Relaxed structures from a DFT study of GaMe3 adsorbed on fluorinated bixbyite In2O3(111), with 3.4 bridging F per nm²

They can include metastable forms and reference structures, such as a clean host or a free molecule. Learned potentials proposed many of the starting structures, and made any amorphous part.

A slab (C3F12GaH9In48O66), relaxed in r2SCAN+rVV10 with the first 43 atoms held:
139
Lattice="14.3236 0 0 -7.1618 12.4046 0 0 0 30" pbc="T T F"
F 4.151 0.143 5.001
F 12.12 3.526 5
F 5.206 8.733 5
F -0.077 6.39 5.285
F 1.662 9.144 5.285
F -1.592 9.274 5.285
O 3.451 6.006 5.653
O -3.689 6.41 5.653
O 0.231 12.391 5.653
O 8.844 3.03 5.839
O 5.36 3.228 5.839
O 7.274 6.145 5.839
O 10.521 0.148 5.889
O 2.026 3.216 5.889
O 8.93 9.039 5.889
In -1.907 5.341 6.19
In 3.485 8.084 6.189
In -1.586 11.382 6.19
In 3.672 1.929 6.34
In 7.034 1.99 6.258
In 10.812 2.217 6.339
In 9.079 5.097 6.258
In 5.365 5.315 6.258
In 6.994 8.256 6.339
In -0.003 8.269 6.433
In 1.715 5.209 6.535
In -3.512 8.311 6.535
In 1.789 11.287 6.535
In 0.351 2.24 6.654
In -5.401 10.977 6.654
In 5.042 11.591 6.654
O 1.878 0.639 6.799
O 12.827 1.309 6.797
O 6.772 10.455 6.797
O -0.246 4.362 7.107
O 3.502 10.012 7.106
O -3.265 10.432 7.107
O 5.278 0.785 7.202
O 11.001 4.179 7.202
O 5.2 7.438 7.201
O -1.668 7.31 7.318
O 1.661 7.307 7.317
O -0.001 10.191 7.318
O 7.317 2.238 8.329
O 5.457 4.937 8.321
O 8.718 5.202 8.327
O 10.556 1.848 8.538
O 3.481 2.34 8.527
O 7.446 8.218 8.528
O 1.923 4.874 8.713
O -3.907 8.28 8.707
O 1.97 11.647 8.705
O 0.292 2.039 8.842
O -5.563 11.136 8.831
O 5.26 11.651 8.83
In 2.061 0.871 9.144
In 12.542 1.354 9.142
In 6.876 10.183 9.141
In 5.424 1.282 9.208
In 10.492 4.045 9.208
In 5.57 7.064 9.202
In -0.007 4.162 9.342
In -3.578 10.328 9.306
In 3.572 10.336 9.307
In 7.159 4.127 9.367
In 3.824 4.216 9.448
In 8.759 1.199 9.468
In 1.779 6.918 9.482
In 8.894 6.979 9.45
In -2.059 7.379 9.484
In 0.272 10.482 9.471
O 1.895 9.033 9.777
O -1.603 9.524 9.791
O -1.928 3.397 9.947
O -0.308 6.245 9.854
O 5.181 9.041 9.926
O -3.258 12.372 9.919
O 6.879 0.037 10.131
O 10.823 5.921 10.137
O 3.781 6.411 10.102
O 5.6 3.036 10.377
O 8.886 3.322 10.383
O 6.996 6.027 10.372
O 12.643 0.945 11.283
O 1.664 0.971 11.279
O 7.157 10.477 11.283
O 3.32 4.066 11.441
O 8.993 7.498 11.447
O 9.121 0.845 11.471
O -3.895 10.223 11.495
O 3.621 10.659 11.512
O 0.22 3.969 11.596
O 1.556 6.963 11.744
O -1.92 7.605 11.815
O 0.37 10.185 11.837
In 2.116 9.072 11.967
In -1.782 9.676 11.972
In -1.701 3.019 12.087
In -0.317 6.095 12.12
In 5.355 9.4 12.096
In -3.661 12.349 12.084
In 7.162 12.396 12.138
In 3.525 6.045 12.292
In 10.591 6.378 12.3
In 0.167 12.401 12.323
In 10.834 0.172 12.445
In 1.898 2.923 12.438
In 8.72 9.322 12.422
In 8.956 2.954 12.46
In 5.235 3.155 12.454
In 7.26 6.29 12.451
O -1.781 11.613 12.746
O -2.12 5.012 12.805
O 3.803 8.126 12.755
O 7.052 2.108 12.876
O 8.942 5.061 12.871
O 5.464 5.225 12.862
O 3.665 1.835 13.002
O 10.894 2.249 13.017
O 6.911 8.311 13.006
F 0.065 1.831 13.294
F -5.562 11.416 13.311
F 5.496 11.508 13.315
F -4.151 8.231 13.598
F 1.95 11.909 13.643
F 2.28 4.722 13.659
H -0.186 7.839 14.102
H 1.016 6.528 14.362
C -0.038 6.803 14.428
Ga -1.603 5.322 14.719
H 0.324 3.641 15.119
H 10.232 5.719 15.214
H -1.244 2.821 15.262
C -0.706 3.749 15.46
H -0.225 6.861 15.511
H -3.214 7.231 15.466
C -3.155 6.15 15.58
H -0.679 3.878 16.546
H -3.099 5.92 16.648

A slab (C3F12GaH9In48O66), relaxed in r2SCAN+rVV10 with the first 43 atoms held:
139
Lattice="14.3236 0 0 -7.1618 12.4046 0 0 0 30" pbc="T T F"
F 4.151 0.143 5.001
F 12.12 3.526 5
F 5.206 8.733 5
F -0.077 6.39 5.285
F 1.662 9.144 5.285
F -1.592 9.274 5.285
O 3.451 6.006 5.653
O -3.689 6.41 5.653
O 0.231 12.391 5.653
O 8.844 3.03 5.839
O 5.36 3.228 5.839
O 7.274 6.145 5.839
O 10.521 0.148 5.889
O 2.026 3.216 5.889
O 8.93 9.039 5.889
In -1.907 5.341 6.19
In 3.485 8.084 6.189
In -1.586 11.382 6.19
In 3.672 1.929 6.34
In 7.034 1.99 6.258
In 10.812 2.217 6.339
In 9.079 5.097 6.258
In 5.365 5.315 6.258
In 6.994 8.256 6.339
In -0.003 8.269 6.433
In 1.715 5.209 6.535
In -3.512 8.311 6.535
In 1.789 11.287 6.535
In 0.351 2.24 6.654
In -5.401 10.977 6.654
In 5.042 11.591 6.654
O 1.878 0.639 6.799
O 12.827 1.309 6.797
O 6.772 10.455 6.797
O -0.246 4.362 7.107
O 3.502 10.012 7.106
O -3.265 10.432 7.107
O 5.278 0.785 7.202
O 11.001 4.179 7.202
O 5.2 7.438 7.201
O -1.668 7.31 7.318
O 1.661 7.307 7.317
O -0.001 10.191 7.318
O 7.305 2.25 8.327
O 5.439 4.946 8.33
O 8.706 5.206 8.321
O 10.553 1.843 8.529
O 3.481 2.336 8.539
O 7.445 8.216 8.527
O 1.937 4.872 8.704
O -3.906 8.299 8.713
O 1.959 11.644 8.707
O 0.295 2.021 8.83
O -5.545 11.128 8.841
O 5.261 11.65 8.831
In 2.06 0.862 9.143
In 12.54 1.355 9.142
In 6.882 10.18 9.144
In 5.416 1.292 9.208
In 10.492 4.045 9.203
In 5.557 7.063 9.207
In 0 4.14 9.308
In -3.557 10.326 9.342
In 3.568 10.336 9.305
In 7.153 4.138 9.367
In 8.897 6.981 9.448
In 8.755 1.209 9.45
In 3.818 4.216 9.468
In 1.776 6.925 9.471
In -2.063 7.402 9.483
In 0.255 10.495 9.484
O -0.29 6.244 9.777
O 1.884 9.028 9.791
O -1.926 3.394 9.927
O 5.179 9.037 9.919
O -1.603 9.545 9.854
O -3.259 12.371 9.947
O 6.875 0.067 10.138
O 10.82 5.922 10.103
O 3.752 6.425 10.131
O 5.593 3.045 10.383
O 8.88 3.329 10.372
O 6.987 6.034 10.377
O 1.655 0.98 11.283
O 12.654 0.964 11.283
O 7.167 10.474 11.279
O 9.156 0.864 11.448
O 9.02 7.493 11.441
O 0.256 3.937 11.512
O 3.33 4.08 11.471
O 3.636 10.663 11.494
O -3.838 10.225 11.596
O -1.913 7.572 11.745
O 1.47 6.988 11.837
O 0.381 10.261 11.815
In -0.366 6.033 11.968
In 2.105 9.106 11.972
In 14.313 0.001 12.138
In -1.702 3.064 12.096
In 5.36 9.397 12.084
In -1.729 9.628 12.119
In -3.7 12.364 12.088
In 7.387 0.039 12.301
In 3.491 6.056 12.323
In 10.631 6.325 12.292
In 10.872 0.188 12.421
In 1.891 2.933 12.445
In 8.741 9.296 12.439
In 8.976 2.969 12.451
In 5.239 3.168 12.46
In 7.273 6.29 12.454
O 3.783 8.137 12.745
O -2.029 5.045 12.756
O -1.764 11.729 12.806
O 7.07 2.126 12.872
O 8.952 5.057 12.862
O 5.458 5.24 12.876
O 3.659 1.842 13.017
O 10.9 2.26 13.005
O 6.915 8.31 13.002
F 0.053 1.888 13.315
F -5.611 11.429 13.295
F 5.503 11.51 13.311
F 2.174 4.758 13.643
F 2.04 11.878 13.597
F -4.216 8.065 13.659
H -0.28 8.646 14.103
H -2.016 8.254 14.359
C -1.254 9.032 14.43
Ga -1.753 11.123 14.72
H -4.176 10.307 15.127
H 6.999 0.674 15.22
H -4.094 12.076 15.264
H -1.112 9.157 15.515
C -3.563 11.143 15.463
H 0.71 11.561 15.454
C -0.255 12.049 15.579
H -3.464 11.059 16.549
H -0.475 12.107 16.649

A slab (C3F12GaH9In48O66), relaxed in r2SCAN+rVV10 with the first 43 atoms held:
139
Lattice="14.3236 0 0 -7.1618 12.4046 0 0 0 30" pbc="T T F"
F 4.151 0.143 5.001
F 12.12 3.526 5
F 5.206 8.733 5
F -0.077 6.39 5.285
F 1.662 9.144 5.285
F -1.592 9.274 5.285
O 3.451 6.006 5.653
O -3.689 6.41 5.653
O 0.231 12.391 5.653
O 8.844 3.03 5.839
O 5.36 3.228 5.839
O 7.274 6.145 5.839
O 10.521 0.148 5.889
O 2.026 3.216 5.889
O 8.93 9.039 5.889
In -1.907 5.341 6.19
In 3.485 8.084 6.189
In -1.586 11.382 6.19
In 3.672 1.929 6.34
In 7.034 1.99 6.258
In 10.812 2.217 6.339
In 9.079 5.097 6.258
In 5.365 5.315 6.258
In 6.994 8.256 6.339
In -0.003 8.269 6.433
In 1.715 5.209 6.535
In -3.512 8.311 6.535
In 1.789 11.287 6.535
In 0.351 2.24 6.654
In -5.401 10.977 6.654
In 5.042 11.591 6.654
O 1.878 0.639 6.799
O 12.827 1.309 6.797
O 6.772 10.455 6.797
O -0.246 4.362 7.107
O 3.502 10.012 7.106
O -3.265 10.432 7.107
O 5.278 0.785 7.202
O 11.001 4.179 7.202
O 5.2 7.438 7.201
O -1.668 7.31 7.318
O 1.661 7.307 7.317
O -0.001 10.191 7.318
O 7.319 2.258 8.329
O 5.492 4.973 8.344
O 8.736 5.237 8.352
O 10.541 1.836 8.53
O 3.489 2.373 8.518
O 7.468 8.209 8.572
O 1.945 4.884 8.703
O -3.917 8.271 8.725
O 1.95 11.625 8.71
O 0.295 2.022 8.821
O -5.567 11.153 8.809
O 5.249 11.646 8.823
In 2.069 0.883 9.132
In 12.537 1.346 9.128
In 6.883 10.193 9.14
In 5.432 1.312 9.201
In 10.488 4.031 9.202
In 5.601 7.072 9.215
In 0.007 4.137 9.296
In 3.559 10.328 9.303
In -3.564 10.356 9.271
In 7.189 4.154 9.387
In 8.745 1.18 9.458
In 3.842 4.236 9.455
In 1.794 6.925 9.468
In -2.059 7.4 9.482
In 0.233 10.46 9.503
In 8.921 6.995 9.575
O -0.296 6.248 9.783
O 1.879 9.023 9.798
O -1.635 9.508 9.843
O 3.909 0.013 9.89
O -1.924 3.386 9.911
O 5.179 9.046 9.915
O 6.865 0.035 10.117
O 10.837 5.909 10.143
O 3.784 6.431 10.114
O 5.619 3.067 10.376
O 8.893 3.31 10.399
O 7.061 6.075 10.445
O 12.652 0.929 11.26
O 1.66 0.993 11.271
O 7.162 10.498 11.27
O -3.983 10.3 11.352
O 9.099 0.794 11.462
O 0.289 3.911 11.467
O 3.352 4.089 11.457
O 3.612 10.65 11.502
O 9.15 7.433 11.699
O 1.508 6.961 11.809
O -1.884 7.557 11.86
O 0.314 10.161 11.858
In -0.308 5.998 11.961
In 2.081 9.091 11.989
In 0.003 0.007 12.131
In -1.668 2.988 12.062
In 5.353 9.417 12.074
In -1.972 9.628 12.093
In -3.675 12.377 12.054
In 3.511 6.058 12.307
In 10.744 6.183 12.312
In 0.125 12.336 12.311
In 10.835 0.147 12.437
In 1.912 2.931 12.419
In 8.77 9.381 12.432
In 8.938 2.814 12.455
In 5.241 3.16 12.451
In 7.272 6.313 12.554
O -1.938 4.952 12.732
O 3.789 8.137 12.74
O -1.838 11.603 12.732
O 7.015 2.045 12.865
O 8.955 4.934 12.891
O 5.466 5.236 12.869
O 3.663 1.852 12.998
O 10.906 2.211 12.973
O 6.941 8.369 12.961
F 0.025 1.894 13.296
F -5.576 11.474 13.308
F 5.496 11.505 13.305
F 2.149 4.762 13.615
F -3.731 9.092 13.575
F 1.952 11.874 13.631
H -3.336 7.211 14.495
Ga 9.126 5.2 14.909
H -2.605 5.678 15.059
C -3.51 6.283 15.062
H 7.446 7.329 15.087
H 8.298 2.77 15.239
H 6.524 5.81 15.156
H 10.076 2.831 15.314
C 7.493 6.273 15.364
C 9.158 3.355 15.589
H -3.637 6.69 16.074
H 7.582 6.271 16.459
H 9.092 3.351 16.681

A slab (C3F12GaH9In48O66), relaxed in r2SCAN+rVV10 with the first 43 atoms held:
139
Lattice="14.3236 0 0 -7.1618 12.4046 0 0 0 30" pbc="T T F"
F 4.151 0.143 5.001
F 12.12 3.526 5
F 5.206 8.733 5
F -0.077 6.39 5.285
F 1.662 9.144 5.285
F -1.592 9.274 5.285
O 3.451 6.006 5.653
O -3.689 6.41 5.653
O 0.231 12.391 5.653
O 8.844 3.03 5.839
O 5.36 3.228 5.839
O 7.274 6.145 5.839
O 10.521 0.148 5.889
O 2.026 3.216 5.889
O 8.93 9.039 5.889
In -1.907 5.341 6.19
In 3.485 8.084 6.189
In -1.586 11.382 6.19
In 3.672 1.929 6.34
In 7.034 1.99 6.258
In 10.812 2.217 6.339
In 9.079 5.097 6.258
In 5.365 5.315 6.258
In 6.994 8.256 6.339
In -0.003 8.269 6.433
In 1.715 5.209 6.535
In -3.512 8.311 6.535
In 1.789 11.287 6.535
In 0.351 2.24 6.654
In -5.401 10.977 6.654
In 5.042 11.591 6.654
O 1.878 0.639 6.799
O 12.827 1.309 6.797
O 6.772 10.455 6.797
O -0.246 4.362 7.107
O 3.502 10.012 7.106
O -3.265 10.432 7.107
O 5.278 0.785 7.202
O 11.001 4.179 7.202
O 5.2 7.438 7.201
O -1.668 7.31 7.318
O 1.661 7.307 7.317
O -0.001 10.191 7.318
O 7.322 2.244 8.329
O 5.485 4.958 8.332
O 8.727 5.222 8.337
O 10.548 1.831 8.533
O 3.487 2.368 8.515
O 7.462 8.219 8.551
O 1.931 4.882 8.713
O -3.91 8.274 8.714
O 1.953 11.626 8.712
O 0.292 2.04 8.833
O -5.571 11.154 8.815
O 5.253 11.646 8.826
In 2.065 0.886 9.133
In 12.543 1.345 9.131
In 6.881 10.192 9.143
In 5.434 1.304 9.202
In 10.484 4.011 9.192
In 5.593 7.073 9.205
In -0.005 4.159 9.331
In 3.563 10.328 9.31
In -3.565 10.353 9.274
In 7.182 4.141 9.371
In 3.838 4.232 9.446
In 8.748 1.174 9.468
In 1.789 6.921 9.482
In 8.912 6.996 9.514
In -2.055 7.392 9.485
In 0.237 10.455 9.506
O -0.304 6.246 9.84
O 1.885 9.027 9.792
O -1.635 9.508 9.844
O 3.906 0.012 9.89
O -1.927 3.382 9.943
O 5.186 9.044 9.927
O 6.867 0.029 10.126
O 10.827 5.891 10.1
O 3.798 6.421 10.102
O 5.62 3.058 10.376
O 8.889 3.3 10.383
O 7.055 6.068 10.398
O 12.643 0.915 11.266
O 1.653 0.996 11.271
O 7.16 10.474 11.287
O 3.348 4.082 11.445
O -3.981 10.304 11.362
O 9.099 0.807 11.475
O 3.617 10.644 11.512
O 0.25 3.959 11.558
O 9.126 7.478 11.604
O 1.563 6.955 11.754
O -1.95 7.531 11.822
O 0.314 10.141 11.866
In 2.095 9.08 11.988
In -1.67 2.957 12.076
In -0.299 6.073 12.082
In 5.368 9.395 12.096
In -1.977 9.613 12.085
In -3.671 12.375 12.054
In 7.165 12.396 12.134
In 10.647 6.168 12.226
In 3.542 6.055 12.293
In 0.13 12.337 12.318
In 10.822 0.143 12.448
In 1.912 2.937 12.423
In 8.766 9.375 12.438
In 8.937 2.875 12.453
In 5.247 3.155 12.453
In 7.295 6.285 12.487
O -1.833 11.591 12.734
O -2.046 4.929 12.781
O 3.807 8.132 12.756
O 7.029 2.057 12.877
O 8.946 4.982 12.858
O 5.49 5.23 12.868
O 3.665 1.849 12.995
O 10.895 2.213 13.003
O 6.961 8.321 13.001
F 0.025 1.859 13.29
F -5.573 11.469 13.312
F 5.498 11.495 13.312
F -3.749 9.031 13.568
F 1.944 11.863 13.64
F 2.268 4.73 13.652
H -0.21 7.8 14.069
H 0.967 6.474 14.37
C -0.075 6.785 14.461
H -3.554 7.191 14.634
Ga -1.639 5.383 14.706
H 10.172 5.592 15.175
C -3.311 6.289 15.213
H -1.536 2.899 15.336
H 0.101 3.58 15.299
H -0.208 6.923 15.546
C -0.935 3.78 15.574
H -3.234 6.648 16.244
H -0.971 3.912 16.658

A slab (C3F12GaH9In48O66), relaxed in r2SCAN+rVV10 with the first 43 atoms held:
139
Lattice="14.3236 0 0 -7.1618 12.4046 0 0 0 30" pbc="T T F"
F 4.151 0.143 5.001
F 12.12 3.526 5
F 5.206 8.733 5
F -0.077 6.39 5.285
F 1.662 9.144 5.285
F -1.592 9.274 5.285
O 3.451 6.006 5.653
O -3.689 6.41 5.653
O 0.231 12.391 5.653
O 8.844 3.03 5.839
O 5.36 3.228 5.839
O 7.274 6.145 5.839
O 10.521 0.148 5.889
O 2.026 3.216 5.889
O 8.93 9.039 5.889
In -1.907 5.341 6.19
In 3.485 8.084 6.189
In -1.586 11.382 6.19
In 3.672 1.929 6.34
In 7.034 1.99 6.258
In 10.812 2.217 6.339
In 9.079 5.097 6.258
In 5.365 5.315 6.258
In 6.994 8.256 6.339
In -0.003 8.269 6.433
In 1.715 5.209 6.535
In -3.512 8.311 6.535
In 1.789 11.287 6.535
In 0.351 2.24 6.654
In -5.401 10.977 6.654
In 5.042 11.591 6.654
O 1.878 0.639 6.799
O 12.827 1.309 6.797
O 6.772 10.455 6.797
O -0.246 4.362 7.107
O 3.502 10.012 7.106
O -3.265 10.432 7.107
O 5.278 0.785 7.202
O 11.001 4.179 7.202
O 5.2 7.438 7.201
O -1.668 7.31 7.318
O 1.661 7.307 7.317
O -0.001 10.191 7.318
O 7.292 2.252 8.356
O 5.46 4.956 8.358
O 8.731 5.234 8.356
O 10.528 1.842 8.539
O 3.48 2.347 8.576
O 7.472 8.223 8.568
O 1.918 4.892 8.749
O 1.954 11.646 8.71
O 0.281 2.029 8.841
O -3.886 8.269 8.752
O -5.548 11.122 8.847
O 5.239 11.653 8.826
In 2.048 0.863 9.145
In 12.53 1.351 9.124
In 6.855 10.206 9.094
In 5.41 1.297 9.216
In 10.459 4.01 9.18
In 5.615 7.08 9.191
In -0.04 4.163 9.305
In -3.56 10.326 9.302
In 3.56 10.332 9.296
In 7.155 4.15 9.384
In -2.016 7.343 9.424
In 8.737 1.191 9.467
In 3.811 4.224 9.517
In 1.779 6.934 9.484
In 8.916 7.003 9.532
In 0.265 10.482 9.454
O 1.871 9.038 9.816
O 12.354 3.397 9.942
O 5.177 9.047 9.933
O -1.589 9.447 9.87
O -0.304 6.258 10.014
O -3.258 12.355 9.954
O 10.867 5.908 10.128
O 3.817 6.437 10.084
O 6.848 0.019 10.157
O 5.566 3.07 10.421
O 8.87 3.347 10.414
O 7.071 6.087 10.432
O 7.122 10.541 11.234
O 12.612 0.924 11.277
O 1.663 0.954 11.314
O 0.229 3.803 11.448
O 9.095 0.853 11.482
O 3.593 10.687 11.503
O 3.305 4.183 11.6
O -3.871 10.206 11.581
O 9.185 7.479 11.68
O 1.679 6.972 11.796
O 0.359 10.202 11.912
F -2.109 7.689 12.034
In 2.119 9.112 12
In -1.738 9.787 11.985
In -1.705 2.971 12.063
In 5.343 9.469 12.083
In -3.66 12.383 12.112
In 14.293 0.029 12.167
In 10.606 6.019 12.211
In 3.699 6.194 12.218
In 0.052 5.789 12.256
In 8.623 9.418 12.263
In 7.316 0.017 12.358
In 1.88 2.876 12.437
In 10.819 0.182 12.455
In 8.921 2.888 12.476
In 5.234 3.18 12.504
In 7.304 6.305 12.519
O -1.966 5.008 12.84
O 3.836 8.215 12.827
O -1.797 11.679 12.825
O 7.02 2.102 12.93
O 8.925 4.975 12.944
O 5.509 5.264 12.928
O 3.652 1.867 13.041
O 10.887 2.265 13.027
O 6.936 8.354 12.961
F -0.023 1.861 13.349
F -5.627 11.395 13.338
F 5.491 11.491 13.33
F 1.454 4.595 13.648
F 1.957 11.94 13.678
O -0.409 6.737 14.146
H -3.463 7.631 14.281
H 1.494 7.472 14.524
Ga -1.864 5.591 14.738
H 9.948 6.293 15.041
C -3.411 6.805 15.001
C 0.633 7.064 15.064
H -0.259 3.792 15.496
H 0.973 6.182 15.612
H 12.388 3.288 15.766
C -1.238 4.124 15.845
H 0.277 7.822 15.766
H -3.262 7.286 15.973
H -1.16 4.404 16.896

A slab (F12In48O66), relaxed in r2SCAN+rVV10 with the first 43 atoms held:
126
Lattice="14.3236 0 0 -7.1618 12.4046 0 0 0 26" pbc="T T F"
F 4.151 0.143 5.001
F 12.12 3.526 5
F 5.206 8.733 5
F -0.077 6.39 5.285
F 1.662 9.144 5.285
F -1.592 9.274 5.285
O 3.451 6.006 5.653
O -3.689 6.41 5.653
O 0.231 12.391 5.653
O 8.844 3.03 5.839
O 5.36 3.228 5.839
O 7.274 6.145 5.839
O 10.521 0.148 5.889
O 2.026 3.216 5.889
O 8.93 9.039 5.889
In -1.907 5.341 6.19
In 3.485 8.084 6.189
In -1.586 11.382 6.19
In 3.672 1.929 6.34
In 7.034 1.99 6.258
In 10.812 2.217 6.339
In 9.079 5.097 6.258
In 5.365 5.315 6.258
In 6.994 8.256 6.339
In -0.003 8.269 6.433
In 1.715 5.209 6.535
In -3.512 8.311 6.535
In 1.789 11.287 6.535
In 0.351 2.24 6.654
In -5.401 10.977 6.654
In 5.042 11.591 6.654
O 1.878 0.639 6.799
O 12.827 1.309 6.797
O 6.772 10.455 6.797
O -0.246 4.362 7.107
O 3.502 10.012 7.106
O -3.265 10.432 7.107
O 5.278 0.785 7.202
O 11.001 4.179 7.202
O 5.2 7.438 7.201
O -1.668 7.31 7.318
O 1.661 7.307 7.317
O -0.001 10.191 7.318
O 7.308 2.282 8.32
O 5.475 4.933 8.322
O 8.721 5.251 8.328
O 10.527 1.84 8.522
O 3.471 2.342 8.566
O 7.482 8.234 8.566
O 1.937 4.867 8.715
O -3.888 8.285 8.75
O 1.958 11.643 8.695
O 0.289 2.025 8.826
O -5.552 11.115 8.835
O 5.221 11.66 8.816
In 12.534 1.357 9.14
In 6.835 10.219 9.102
In 2.043 0.85 9.169
In 5.4 1.317 9.201
In 10.457 4.008 9.173
In 5.641 7.083 9.179
In -0.035 4.182 9.32
In 8.729 1.198 9.438
In 7.163 4.157 9.36
In -3.541 10.314 9.38
In 3.523 10.319 9.357
In 3.827 4.215 9.507
In 1.81 6.895 9.46
In 8.922 6.999 9.536
In -2.037 7.37 9.456
In 0.279 10.507 9.482
O 1.863 8.976 9.824
O -1.967 3.404 9.896
O -0.325 6.285 9.933
O 5.163 9.038 9.905
O -1.56 9.458 9.928
O -3.253 12.362 9.931
O 3.89 6.374 10.038
O 6.858 0.106 10.088
O 10.811 5.904 10.083
O 5.58 3.08 10.392
O 8.864 3.384 10.399
O 7.073 6.075 10.406
O 7.052 10.564 11.217
O 1.667 0.935 11.318
O 12.639 0.982 11.276
O 9.12 0.918 11.439
O 0.25 3.837 11.411
O -3.984 10.239 11.548
O 3.607 10.725 11.497
O 3.36 4.117 11.613
O 1.798 6.679 11.611
O 9.104 7.442 11.703
O 0.561 10.47 11.678
F -2.523 7.752 11.802
In -1.674 3.066 12.057
In 1.841 8.852 12.078
In 5.236 9.481 12.071
In -1.382 9.578 12.135
In -3.621 12.302 12.097
In 14.284 0.042 12.179
In 10.615 5.978 12.191
In 3.751 6.156 12.181
In 8.556 9.423 12.216
In 7.33 0.064 12.308
In -0.036 5.975 12.271
In 10.823 0.211 12.426
In 1.854 2.903 12.437
In 8.938 2.897 12.458
In 5.217 3.151 12.474
In 7.31 6.311 12.492
O -1.916 5.097 12.706
O -0.083 8.082 12.824
O 3.728 8.188 12.77
O -1.745 11.547 12.752
O 7.017 2.122 12.896
O 5.542 5.243 12.907
O 6.848 8.359 12.898
O 3.651 1.807 13.004
O 10.909 2.313 12.975
O 8.926 4.976 12.952
F 0.02 1.887 13.34
F 5.473 11.555 13.339
F -5.743 11.337 13.369
F 1.33 4.671 13.613
F 1.945 12.148 13.695
